Relaxed structures from a DFT study of gaseous GaF(OH)2; name: fluorodihydroxogallium

They can include metastable forms and fragments. An ion may have rearranged or come apart. Learned potentials proposed many of the starting structures.

The neutral form of GaF(OH)2 (1 F, 1 Ga, 2 H and 2 O atoms, singlet), relaxed in ωB97X-D3(BJ):
6
pbc="F F F"
Ga -0.033 -0.026 -0.062
F -0.789 -0.657 -1.518
O 0.716 1.57 -0.117
H 0.642 1.994 -0.976
O -0.048 -1.017 1.397
H -0.489 -1.863 1.275

The cation of GaF(OH)2 (1 F, 1 Ga, 2 H and 2 O atoms, charge +1, doublet), relaxed in ωB97X-D3(BJ):
6
pbc="F F F"
Ga -0.429 -0.327 -0.274
F -1.163 -0.248 -1.798
O 0.39 1.539 -0.201
H 1.297 1.784 -0.5
O 0.098 -0.937 1.239
H -0.193 -1.811 1.533

The anion of GaF(OH)2 (1 F, 1 Ga, 2 H and 2 O atoms, charge -1, doublet), relaxed in ωB97X-D3(BJ):
6
pbc="F F F"
Ga -0.582 -0.502 -0.275
F 0.045 -1.84 0.838
O -0.565 1.033 0.808
H -0.527 0.732 1.72
O 0.635 -0.147 -1.647
H 0.995 0.723 -1.445
